Relaxed structures: Y3Ti on amorphous HfO2

The learned potential PET-MAD made the oxide and the electrode by melting and quenching. DFT then relaxed the atoms toward forces of 0.1 eV/Å.

A periodic stack of oxide and electrode (Hf42O84Ti11Y31), relaxed in r2SCAN:
168
Lattice="10.5 0 0 0 10.5 0 0 0 25.5638" pbc="T T T"
Hf 3.99 5.277 0.155
Hf 5.408 10.269 0.3
O 8.975 2.558 0.361
Hf 6.863 6.671 0.894
O 6.819 8.806 0.888
O 10.446 7.227 1.031
O 1.029 1.899 1.231
O 8.927 0.164 1.428
O 5.603 5.24 1.512
O 3.489 3.913 1.557
O 0.49 4.333 1.674
O 4.38 9.219 1.746
O 1.645 9.674 1.713
O 3.275 6.519 1.787
Hf 10.197 9.076 1.991
O 5.934 0.763 2.075
Hf 9.617 1.827 2.332
O 8.399 6.193 2.308
Hf 2.071 3.193 2.626
Hf 10.349 5.963 2.66
O 6.133 7.245 2.81
Hf 2.919 8.347 2.766
Hf 6.402 9.332 3.019
Hf 4.5 5.518 3.269
O 0.793 7.63 3.292
O 8.482 8.649 3.324
O 2.929 1.533 3.413
O 8.396 2.844 3.408
O 10.268 0.103 3.574
Hf 4.909 1.527 3.63
O 0.464 2.558 3.884
O 4.995 3.57 3.979
O 2.526 4.623 4.015
Hf 7.715 6.792 4.235
O 4.882 10.101 4.214
O 2.378 9.548 4.346
O 3.75 7.207 4.392
O 7.308 0.163 4.481
O 9.412 5.396 4.543
Hf 1.382 0.746 4.827
O 6.122 5.628 4.859
Hf 9.339 3.251 5.12
O 6.38 8.262 5.093
Hf 8.996 9.767 5.184
O 5.256 1.681 5.706
O 8.9 7.752 5.695
O 9.646 1.384 5.946
Hf 2.3 8.241 5.918
O 2.212 2.194 6.028
Hf 5.666 3.767 5.953
Hf 2.276 4.372 6.067
O 1.55 6.387 6.116
O 0.528 9.684 6.055
Hf 5.848 10.126 6.078
O 7.645 3.352 6.215
Hf 5.136 7.069 6.315
O 4.104 5.274 6.487
O 0.224 4.07 6.561
Y 10.02 6.253 6.763
O 7.883 10.042 6.95
Ti 3.698 1.789 7.234
Y 7.98 1.644 7.633
O 5.775 8.557 7.574
Y 0.736 10.316 8.126
Y 0.484 3.395 8.723
Y 7.613 8.601 8.744
Y 3.936 9.226 8.685
Y 4.1 4.603 8.807
Y 1.47 6.777 9.784
Y 7.578 4.689 9.933
Y 5.559 1.435 9.973
Y 2.505 2.127 10.969
Y 8.84 1.719 11.097
Y 5.057 6.99 11.32
Y 0.299 9.627 11.511
Ti 6.949 9.695 11.717
Ti 5.219 3.839 11.874
Ti 0.273 4.651 11.869
Y 8.56 7.121 12.183
Ti 2.951 4.995 12.43
Ti 1.357 7.078 12.933
Ti 6.337 1.194 13.009
Y 3.583 9.699 13.052
Y 8.259 3.893 13.767
Ti 8.668 10.367 13.759
Y 0.464 1.902 13.888
Y 3.649 2.476 14.144
Ti 1.091 4.79 14.418
Y 5.402 5.632 14.515
Y 6.45 8.834 14.622
Ti 2.561 7.002 15.18
Y 9.532 6.75 15.279
Y 0.676 9.495 15.328
Y 6.258 1.685 16.146
Y 3.224 4.442 16.867
Y 2.991 0.621 17.212
Ti 0.07 4.653 17.329
Y 9.518 1.765 17.471
Y 4.767 7.856 17.533
Y 7.237 4.892 17.642
Y 8.262 8.36 17.758
Y 1.22 7.519 17.957
O 5.14 0.796 18.073
O 8.578 10.374 18.733
Hf 4.839 2.717 18.891
O 6.333 8.828 18.934
O 0.64 5.09 19.178
O 7.66 6.5 19.23
O 3.312 4.192 19.314
O 2.939 1.512 19.438
Hf 6.656 0.345 19.484
Hf 1.521 3.108 19.462
O 4.769 6.83 19.504
O 10.446 1.694 19.718
Hf 10.362 10.155 19.698
O 1.8 9.45 19.959
O 5.82 4.299 20.086
Hf 9.402 5.689 20.098
O 10.07 8.033 20.298
Hf 6.461 7.514 20.57
Hf 4.197 5.37 20.803
O 8.822 3.804 20.92
Hf 3.335 0.067 20.985
O 7.704 1.258 21.034
O 5.29 10.409 21.077
Hf 6.896 3.092 21.244
Hf 1.517 7.811 21.229
O 2.416 6.067 21.374
O 7.389 9.158 21.383
O 1.095 3.211 21.479
O 10.006 10.492 21.676
Hf 9.827 2.104 21.835
O 8.114 6.666 21.755
O 0.017 5.853 21.934
O 3.198 8.717 21.955
O 5.17 6.809 22.079
O 3.626 4.041 22.346
Hf 9.105 8.489 22.367
O 2.929 1.12 22.519
Hf 6.703 0.223 22.763
O 5.75 2.109 22.81
Hf 1.593 4.735 22.804
O 7.215 4.274 22.935
O 0.636 8.359 22.877
O 8.334 1.8 23.325
O 10.057 3.615 23.381
Hf 8.906 5.45 23.374
Hf 4.138 7.849 23.612
Hf 3.87 2.472 23.666
O 8.224 9.714 23.706
O 5.336 9.51 23.873
O 9.203 7.323 24.063
O 2.747 6.304 24.185
O 0.402 1.311 24.411
O 2.248 3.519 24.492
Hf 7.073 3.201 24.618
O 0.384 5.433 24.575
Hf 0.753 7.491 24.754
O 2.525 8.828 24.758
O 5.119 3.684 24.88
Hf 9.033 0.543 24.97
O 6.795 1.039 25.025
O 5.253 6.82 25.055
O 7.836 5.093 25.212
O 3.689 0.955 25.259
Hf 0.336 3.356 25.295
O 10.457 9.465 25.404
Hf 1.817 0.115 25.473

A periodic stack of oxide and electrode (Hf42O84Ti11Y31), relaxed in r2SCAN:
168
Lattice="10.5 0 0 0 10.5 0 0 0 25.2071" pbc="T T T"
O 6.189 9.289 0.071
Hf 6.952 0.626 0.163
O 0.331 1.394 0.233
O 4.382 1.403 0.172
O 8.904 8.493 0.297
Hf 2.011 7.772 0.741
O 6.787 2.535 0.761
O 0.518 6.262 0.76
O 3.351 9.37 0.861
O 3.678 3.382 1.525
O 8.444 0.39 1.575
O 5.717 4.652 1.615
O 3.647 6.911 1.629
O 6.498 7.238 1.584
O 9.188 3.861 1.711
Hf 5.015 8.643 1.666
O 2.23 0.934 1.962
Hf 9.986 1.897 1.982
O 5.751 0.155 2.109
O 1.03 8.702 2.213
Hf 4.153 1.538 2.264
Hf 9.467 8.978 2.276
Hf 10.248 5.406 2.507
Hf 7.17 3.614 2.576
Hf 3.853 5.09 2.586
O 9.01 6.967 2.578
O 1.796 5.251 2.933
O 10.322 0.32 3.17
O 8.367 2.125 3.485
Hf 6.965 6.996 3.539
O 7.81 9.059 3.49
O 5.752 2.344 3.556
O 0.424 2.922 3.626
Hf 7.146 0.5 3.674
O 5.261 8.46 3.688
Hf 1.726 10.181 3.685
O 7.784 5.065 3.808
O 5.196 5.843 3.934
O 3.672 0.476 4.025
O 3.567 3.743 4.352
O 10.328 8.555 4.406
O 10.426 5.561 4.659
Hf 1.596 4.144 4.833
O 2.489 8.775 5.034
Hf 9.982 1.774 5.21
O 5.967 0.271 5.291
O 8.559 0.316 5.343
O 1.172 0.667 5.336
O 7.617 7.26 5.426
Hf 0.985 7.276 5.531
Hf 4.49 9.244 5.476
Hf 4.584 1.926 5.581
Hf 4.513 5.347 5.8
O 2.465 5.756 5.793
Hf 8.876 8.791 5.827
Hf 8.539 5.322 5.872
O 8.936 3.347 6.028
O 4.672 7.368 6.299
O 6.488 5.089 6.383
O 1.057 3.196 6.512
O 3.762 0.433 6.71
O 4.171 3.498 6.834
Y 7.386 0.763 7.251
Y 1.598 10.09 7.272
O 1.551 7.778 7.414
Y 6.572 7.186 7.616
Y 9.804 3.365 8.12
Y 5.989 3.874 8.256
Y 2.521 3.347 8.427
Y 3.341 7.11 8.364
Y 10.09 7.374 8.465
Y 4.526 0.1 8.96
Y 9.891 0.39 9.756
Ti 7.344 9.216 9.759
Ti 2.348 9.094 10.528
Y 8.403 5.178 10.738
Y 7.118 1.817 10.755
Ti 2.058 1.058 10.897
Ti 0.604 3.147 11.175
Y 5.233 7.121 11.217
Y 1.717 6.135 11.389
Y 3.788 3.604 11.615
Y 9.725 8.333 11.89
Ti 7.027 9.548 12.515
Y 4.522 0.387 12.574
Ti 7.596 6.815 13.34
Y 9.465 1.245 13.372
Y 1.816 9.265 13.461
Y 6.436 3.88 13.732
Y 10.325 4.71 13.789
Ti 5.316 8.335 14.266
Y 2.425 2.234 14.673
Y 3.446 6 14.696
Ti 8.009 8.989 14.753
Y 10.369 7.549 15.589
Ti 6.96 6.551 15.811
Y 5.897 0.526 15.873
Ti 3.05 9.749 15.968
Y 8.599 3.853 16.573
Y 10.393 0.492 16.944
Ti 4.779 7.95 16.896
Y 5.217 3.98 17.247
Y 1.527 5.054 17.561
O 6.448 0.185 17.989
O 9.401 2.286 17.974
Y 8.026 8.625 18.028
Hf 2.729 1.416 18.498
O 4.45 2.483 18.731
Hf 7.717 1.435 18.845
O 1.69 3.242 18.755
Y 2.183 8.584 18.78
O 4.335 8.001 18.98
O 1.407 6.504 19.154
O 0.774 0.833 19.298
O 5.421 4.886 19.347
Hf 5.244 9.881 19.403
O 9.76 4.74 19.521
Hf 7.609 5.138 19.466
O 6.77 7.026 19.588
Hf 10.488 2.801 19.73
O 3.373 10.439 19.696
O 9.269 8.073 20.008
Hf 4.816 6.57 20.34
Hf 9.983 10.073 20.407
O 6.209 1.29 20.495
Hf 5.05 3.136 20.532
O 8.944 1.556 20.573
Hf 0.048 6.489 20.626
O 1.124 8.662 20.756
O 7.126 3.745 20.915
Hf 7.58 7.994 21.241
O 3.433 2.401 21.318
O 5.698 8.964 21.262
O 8.536 5.999 21.391
O 3.906 4.937 21.471
O 0.641 2.768 21.622
O 8.456 9.853 21.794
O 3.558 7.575 21.902
O 1.089 5.48 22.024
O 6.018 6.332 22
Hf 7.424 1.597 22.189
Hf 2.345 3.582 22.42
O 0.312 0.009 22.555
Hf 1.872 8.635 22.663
Hf 7.433 4.706 22.772
O 10.374 7.689 22.814
O 6.06 3.048 23.048
O 8.692 3.088 22.951
Hf 5.204 9.264 23.223
Hf 4.196 6.082 23.259
O 7.509 8.289 23.309
O 6.194 0.479 23.372
O 3.321 9.91 23.38
Hf 10.429 2.045 23.486
O 2.079 1.936 23.662
Hf 9.42 9.342 23.669
O 8.61 0.778 24.024
O 0.542 3.934 24.043
O 3.54 4.334 24.045
Hf 0.204 5.835 23.959
O 2.237 6.935 24.027
O 8.636 5.816 24.173
O 6.096 5.269 24.316
O 5.064 7.535 24.323
O 1.111 9.262 24.646
Hf 7.167 7.141 24.904
Hf 2.352 0.536 25.04
Hf 5.114 3.5 25.087

A periodic stack of oxide and electrode (Hf42O84Ti11Y31), relaxed in r2SCAN:
168
Lattice="10.5 0 0 0 10.5 0 0 0 25.3711" pbc="T T T"
O 6.123 1.027 0.171
O 0.995 0.919 0.315
Hf 0.791 4.579 0.532
Hf 5.824 9.575 0.721
O 7.7 2.816 0.928
O 6.948 5.514 0.937
O 9.744 5.946 1.133
O 1.755 6.409 1.06
O 4.593 2.826 1.329
O 4.27 6.117 1.279
O 7.339 8.098 1.399
O 1.802 9.033 1.438
O 3.881 10.499 1.383
O 10.165 3.218 1.536
O 2.176 4.047 1.918
Hf 0.212 7.802 1.881
O 9.755 9.629 1.911
Hf 8.399 4.459 2.013
O 4.938 8.399 2.073
Hf 6.381 1.869 2.186
Hf 10.361 1.164 2.258
Hf 6.075 6.684 2.423
O 6.501 10.374 2.52
Hf 2.893 5.836 2.809
Hf 3.289 9.115 2.847
O 1.794 1.065 2.913
Hf 3.204 2.572 2.885
O 8.458 1.138 3.166
O 6.991 3.47 3.293
Hf 8.178 9.475 3.3
O 1.696 7.621 3.39
O 9.645 7.743 3.701
O 4.923 1.88 3.78
O 9.35 4.74 3.8
O 4.146 7.091 3.843
O 3.964 4.295 3.861
O 6.883 7.959 3.98
O 6.336 5.633 4.306
Hf 8.308 6.404 4.476
O 3.365 10.232 4.508
O 1.634 5.402 4.555
O 1.982 2.786 4.77
Hf 1.435 0.693 5.028
Hf 5.83 3.735 5.004
Hf 0.121 3.888 5.117
Hf 8.888 1.362 5.282
O 8.255 9.861 5.316
Hf 0.937 7.275 5.362
Hf 5.384 7.199 5.454
Hf 4.867 0.703 5.593
O 6.758 1.784 5.643
Hf 2.95 4.411 5.874
O 9.963 5.977 5.939
O 1.277 9.182 6.002
O 4.686 5.402 6.12
O 5.298 9.19 6.082
O 4.319 2.739 6.224
O 9.115 3.226 6.346
O 7.239 7.024 6.421
O 0.061 1.022 6.491
O 6.692 4.229 6.869
O 1.235 3.918 7.004
Y 7.328 9.16 7.191
Y 3.253 9.034 7.259
Y 8.44 5.437 7.514
Y 6.924 2.272 7.883
Y 0.193 9.833 8.036
Y 3.242 2.093 8.159
Y 10.3 2.657 8.314
Y 5.099 5.183 8.294
Y 1.689 5.693 8.483
Y 5.139 10.499 10.194
Ti 8.639 4.343 10.542
Y 9.568 7.281 10.469
Ti 6.494 2.992 10.778
Y 2.505 8.13 10.824
Y 8.564 0.741 10.866
Y 1.424 1.028 10.978
Ti 4.104 2.793 11.2
Y 1.329 4.508 11.488
Y 5.401 5.87 11.511
Ti 5.834 1.321 12.897
Ti 9.315 3.248 12.991
Ti 8.236 5.85 12.989
Ti 3.607 0.339 13.068
Y 6.423 8.853 13.08
Y 0.055 9.185 13.142
Ti 6.716 3.736 13.441
Y 3.859 3.668 14.208
Y 3.396 7.774 14.199
Y 0.479 5.877 14.41
Y 1.174 2.017 14.463
Ti 6.046 6.061 14.544
Y 8.353 0.906 14.722
Ti 8.436 7.656 15.078
Ti 8.279 4.833 15.393
Y 5.14 10.369 16.037
Y 1.09 9.489 16.185
Y 6.217 3.07 16.836
Y 2.878 5.586 17.237
Y 5.937 7.184 17.352
Y 9.815 2.783 17.535
Y 2.729 1.729 17.882
Y 8.457 10.136 18.014
O 4.328 6.383 18.648
O 3.164 3.802 18.701
O 1.318 6.213 18.708
O 6.078 3.665 18.937
O 7.193 6.463 18.949
O 0.991 2.507 19.155
O 9.708 4.362 19.152
Hf 0.938 8.277 19.245
O 9.078 1.354 19.476
Hf 7.778 4.654 19.498
O 9.442 8.473 19.46
Hf 1.159 4.513 19.709
Hf 5.117 10.306 19.852
O 7.165 10.105 20.045
O 3.381 1.363 20.158
Hf 4.538 3.31 20.213
Hf 7.672 7.932 20.228
Hf 0.388 0.988 20.329
Hf 4.132 6.539 20.595
O 2.414 7.576 20.58
O 1.438 9.825 20.649
O 5.719 1.583 20.735
O 5.501 8.087 20.74
O 2.958 4.792 20.95
Hf 7.715 1.358 21.093
O 7.728 3.406 21.215
O 5.553 5.046 21.164
O 8.339 6.07 21.291
O 0.515 4.958 21.616
O 9.676 0.519 21.985
O 1.35 2.255 21.976
O 4.087 9.805 22.015
Hf 3.168 1.128 22.214
O 0.058 8.155 22.226
O 7.566 8.477 22.157
Hf 2.067 8.624 22.309
O 3.902 2.991 22.446
Hf 7.045 4.853 22.582
O 3.744 7.167 22.737
Hf 2.106 4.222 22.794
Hf 10.008 6.315 22.791
O 7.264 0.62 22.89
Hf 5.555 8.387 22.935
O 1.686 0.026 23.234
Hf 8.835 9.497 23.302
O 9.225 2.823 23.634
O 6.235 6.536 23.593
Hf 0.246 1.586 23.82
O 6.32 3.363 23.824
O 8.56 5.423 23.876
O 1.152 5.739 23.953
O 3.674 1.222 24.271
O 3.534 4.736 24.341
O 1.33 3.216 24.44
O 9.407 7.838 24.414
O 2.03 8.315 24.351
O 6.986 8.951 24.436
Hf 7.708 1.888 24.494
O 9.177 0.428 24.702
Hf 4.546 2.966 24.685
O 4.502 8.559 24.793
Hf 3.281 6.752 24.897
Hf 7.712 6.951 25.064
Hf 2.49 10.173 25.263

A periodic stack of oxide and electrode (Hf42O84Ti11Y31), relaxed in r2SCAN:
168
Lattice="10.5 0 0 0 10.5 0 0 0 25.2704" pbc="T T T"
O 9.399 0.519 0.033
Hf 5.691 4.343 0.107
O 4.65 0.241 0.2
O 8.818 8.517 0.174
Hf 3.25 1.786 0.438
Hf 3.387 6.999 0.394
Hf 7.325 7.157 0.674
O 1.399 1.025 0.947
O 8.947 2.959 1.123
O 9.236 6.25 1.153
O 1.674 6.28 1.254
O 5.385 7.656 1.297
O 7.055 10.372 1.29
O 3.127 8.806 1.448
O 4.159 5.449 1.48
O 0.487 9.235 1.548
O 5.637 2.826 1.665
O 6.877 5.31 1.737
Hf 5.036 9.598 1.839
O 2.913 3.104 1.957
Hf 7.45 1.856 2.05
Hf 9.061 9.446 2.09
O 3.657 0.748 2.44
Hf 9.046 4.681 2.376
O 7.713 8.013 2.611
Hf 2.463 4.918 2.678
Hf 1.942 10.136 2.706
O 0.394 4.001 2.974
O 8.808 0.666 3.08
Hf 5.388 5.509 3.226
O 7.903 3.351 3.369
Hf 4.382 2.617 3.478
O 6.297 1.483 3.829
O 4.989 9.364 3.847
O 0.947 0.877 3.977
O 3.539 6.223 4.007
O 9.777 8.883 4.018
O 8.727 5.719 4.142
O 2.217 8.895 4.259
Hf 0.797 2.755 4.488
O 2.666 3.672 4.528
Hf 7.974 7.62 4.573
O 5.668 4.037 4.656
O 0.823 6.163 4.711
O 6.072 6.83 4.811
Hf 9.209 0.194 5.104
Hf 3.904 8.017 5.138
O 4.114 1.429 5.182
O 9.451 2.292 5.203
O 7.514 9.477 5.159
Hf 7.404 2.905 5.272
Hf 5.747 0.136 5.366
Hf 0.865 8.107 5.599
Hf 2.433 5.481 5.86
Hf 9.774 5.362 5.972
O 9.349 7.35 6.207
O 7.517 1.102 6.279
O 0.761 3.954 6.261
O 0.03 9.958 6.413
O 7.953 4.422 6.471
O 4.845 9.193 6.522
Y 5.747 5.381 6.643
O 3.989 6.584 6.676
Y 3.774 2.278 7.096
O 1.138 6.395 7.288
Ti 4.131 9.94 8.078
Y 0.859 10.493 8.352
Y 6.953 1.025 8.469
Y 1.042 4.144 8.538
Y 9.852 7.35 8.517
Y 2.931 7.14 8.641
Y 7.931 4.546 8.902
Y 6.689 7.88 9.592
Y 4.697 4.098 9.878
Y 2.59 1.609 10.88
Y 4.562 9.537 11.013
Y 9.8 2.734 11.181
Ti 8.931 9.963 11.206
Y 1.225 8.661 11.695
Y 6.514 1.706 11.763
Y 8.971 6.613 11.779
Y 1.894 5.102 11.882
Y 5.276 6.338 12.434
Ti 6.961 8.967 12.866
Ti 8.991 1.286 13.405
Ti 1.075 0.628 13.599
Y 4.153 3.081 14.013
Y 7.741 4.118 13.955
Ti 9.327 9.361 14.156
Y 3.944 9.727 14.193
Ti 0.523 3.225 14.303
Y 0.134 6.346 14.712
Y 3.564 6.275 15.38
Y 7.249 7.076 15.355
Y 7.067 1.024 15.696
Ti 2.333 1.452 15.694
Ti 10.129 1.139 15.841
Y 1.065 9.007 16.488
Y 9.285 3.89 17.252
Y 5.851 4.58 17.386
Y 4.848 8.881 17.418
Ti 4.74 1.619 17.547
Y 2.277 3.961 17.483
O 8.968 1.59 17.594
Y 8.273 8.998 17.901
Ti 2.616 0.793 18.132
O 0.047 8.839 18.532
O 0.381 4.845 18.553
Hf 10.493 0.582 18.864
O 7.586 3.807 18.927
Hf 7.437 1.768 19.151
Hf 10.492 6.883 19.221
O 3.901 8.284 19.382
O 6.35 9.218 19.367
O 5.406 1.54 19.523
O 5.574 5.602 19.454
Hf 3.726 6.322 19.66
O 2.732 4.482 19.825
O 8.57 7.49 19.768
O 8.575 10.47 19.8
O 2.942 0.701 20.035
O 9.854 2.346 20.139
Hf 7.489 5.497 20.224
Hf 3.77 2.659 20.265
Hf 0.748 3.851 20.337
Hf 4.591 9.988 20.311
O 9.573 5.27 20.629
O 1.5 7.015 20.557
O 0.478 0.123 20.874
Hf 7.497 8.823 20.97
O 7.38 1.704 21.293
O 2.167 2.636 21.639
O 6.911 6.947 21.613
Hf 9.339 1.072 21.743
O 3.894 6.521 21.759
O 4.597 3.705 21.87
O 7.425 4.356 21.864
O 5.653 9.102 21.922
O 3.003 9.31 21.854
Hf 2.061 0.64 22.018
O 4.386 1.025 22.036
O 0.883 4.576 22.235
Hf 2.242 7.514 22.415
O 8.494 9.831 22.523
Hf 6.169 2.607 22.657
Hf 9.343 4.792 22.707
O 9.306 2.679 23.083
Hf 5.554 6.966 23.116
Hf 2.859 4.164 23.237
O 0.358 0.806 23.285
O 9.524 6.642 23.318
Hf 4.633 10.08 23.536
O 6.391 0.767 23.677
O 3.915 8.086 23.927
O 2.66 0.272 24.031
O 2.061 6.034 23.954
O 1.084 8.304 24.058
O 4.42 5.504 24.165
O 6.934 3.311 24.329
O 6.434 8.532 24.317
O 4.301 3.003 24.413
O 6.797 5.963 24.441
Hf 7.765 10.049 24.428
O 1.81 2.99 24.529
O 10.186 4.556 24.66
Hf 10.298 2.543 24.837
Hf 0.8 10.092 24.899
Hf 0.14 6.541 24.954

A periodic stack of oxide and electrode (Hf42O84Ti11Y31), relaxed in r2SCAN:
168
Lattice="10.5 0 0 0 10.5 0 0 0 25.618" pbc="T T T"
Hf 0.32 8.398 0.184
Hf 5.991 4.322 0.277
Hf 1.005 1.403 0.444
O 7.721 5.589 0.748
O 1.83 10.031 0.679
Hf 7.595 1.524 0.846
O 9.593 1.776 1.101
O 5.753 2.426 1.053
O 9.785 9.514 1.455
O 2.344 5.246 1.62
O 4.19 9.67 1.718
O 1.413 7.721 1.809
O 9.796 4.821 1.867
O 1.289 2.55 2.048
O 7.349 7.637 1.963
O 7.053 10.431 1.981
O 6.021 4.805 2.333
O 7.764 2.714 2.604
Hf 2.437 9.211 2.699
Hf 0.94 5.906 2.827
Hf 9.764 2.982 2.852
Hf 7.928 5.762 2.913
Hf 8.484 9.052 2.856
O 4.157 1.515 2.979
O 1.627 0.345 3.339
Hf 5.642 2.986 3.254
Hf 5.417 10.243 3.333
O 9.61 7.119 3.385
Hf 2.472 2.412 3.676
O 0.939 4.126 3.964
O 3.877 3.783 4.163
O 3.873 9.021 4.182
O 6.821 9.119 4.192
O 8.839 4.475 4.293
O 6.201 1.31 4.404
O 1.676 6.934 4.416
O 9.658 9.557 4.469
O 10.082 1.953 4.58
O 7.286 6.571 4.737
Hf 0.683 0.275 5.207
O 6.161 3.783 5.185
Hf 0.01 7.843 5.329
O 2.177 1.633 5.493
Hf 10.397 3.761 5.774
Hf 3.111 7.979 5.858
Hf 7.001 8.267 6.04
Hf 7.5 5.071 6.139
Hf 4.203 4.16 6.204
Hf 6.712 1.97 6.286
O 8.408 3.085 6.549
O 1.956 3.981 6.497
O 5.038 8.318 6.622
O 3.577 6.096 6.664
O 8.958 8.293 6.698
O 6.955 10.444 6.679
O 9.713 5.333 6.898
O 4.794 2.204 7.015
O 1.258 7.556 6.989
O 0.453 0.1 7.215
Y 1.984 2.011 7.711
Y 4.971 10.193 7.89
Y 1.682 5.543 7.993
Y 8.822 10.442 8.042
Y 5.277 6.487 8.2
Y 8.81 7.038 8.6
Y 9.037 3.579 8.733
Y 1.501 9.127 8.662
Y 5.42 3.139 9.177
Ti 3.002 3.821 10.647
Y 6.404 8.721 10.913
Ti 9.645 9.364 10.889
Y 0.537 1.922 10.984
Y 7.593 1.311 11.09
Y 3.871 0.735 11.235
Y 0.316 5.709 11.25
Y 7.267 5.301 11.461
Y 3.846 6.366 11.975
Y 1.668 8.989 12.451
Ti 8.902 3.247 13.158
Y 5.506 3.371 13.242
Y 8.701 7.816 13.357
Y 2.359 2.694 13.624
Ti 4.656 9.177 13.624
Y 10.249 0.594 14.065
Ti 5.745 6.752 14.322
Y 7.038 0.287 14.407
Y 0.42 5.271 14.593
Ti 7.729 5.152 14.803
Ti 3.12 7.642 14.818
Ti 2.955 0.062 15.347
Ti 3.48 5.04 15.368
Ti 8.599 2.795 15.745
Ti 7.694 7.851 16.114
Y 0.508 8.403 16.18
Y 5.03 2.223 16.644
Y 5.017 8.912 16.822
Y 1.37 2.818 16.859
Y 5.83 5.66 17.294
Y 8.821 0.055 17.4
Y 9.481 5.657 17.773
O 0.395 9.828 18.092
Y 2.606 6.333 18.291
Hf 2.282 0.02 18.409
Hf 7.81 2.841 18.545
O 7.46 6.14 18.658
O 5.83 2.179 18.861
O 4.857 7.364 18.895
O 1.999 2.021 18.956
Hf 7.152 8.043 19.048
O 8.471 1.147 19.35
O 2.306 8.411 19.343
O 9.119 4.07 19.355
Hf 0.175 8.245 19.422
O 5.948 9.623 19.739
O 10.43 6.301 19.777
O 8.777 8.979 19.831
O 3.58 0.057 20.069
Hf 5.385 1.036 20.377
O 2.699 5.114 20.401
Hf 4.135 8.584 20.386
Hf 2.458 3.066 20.599
Hf 9.005 0.187 21.035
Hf 9.469 4.949 21.101
O 0.402 9.879 21.108
O 0.618 3.648 21.263
O 4.305 2.534 21.431
O 8.179 6.581 21.559
O 7.561 4.104 21.688
O 6.886 1.045 21.829
O 2.747 7.985 21.914
O 4.862 6.436 22.059
O 2.054 1.533 22.159
O 9.419 1.75 22.234
Hf 2.18 6.031 22.161
O 5.006 9.303 22.179
O 0.224 6.289 22.388
O 8.421 9.476 22.526
Hf 6.635 5.703 22.659
Hf 1.558 10.042 22.785
Hf 0.594 2.688 23.124
O 2.419 4.044 23.103
Hf 9.163 7.654 23.085
Hf 7.775 2.637 23.18
Hf 6.57 10.001 23.337
O 9.46 3.933 23.383
O 6.765 7.845 23.39
Hf 4.085 2.715 23.601
O 5.919 3.72 23.586
Hf 4.432 7.772 23.574
O 0.435 8.665 23.736
O 5.003 0.955 23.959
O 0.545 0.842 24.108
O 8.214 6.009 24.069
O 2.858 6.49 24.109
O 3.07 9.367 24.061
O 7.59 0.899 24.489
O 5.581 6.182 24.819
O 5.529 9.058 25.039
O 2.882 1.708 25.132
O 0.736 3.49 25.136
O 8.851 8.204 25.078
O 7.807 3.346 25.248
O 4.023 4.042 25.276
Hf 9.388 4.821 25.314
Hf 2.242 4.971 25.335
O 0.333 6.265 25.393
Hf 7.075 7.403 25.539
Hf 3.911 10.469 25.458
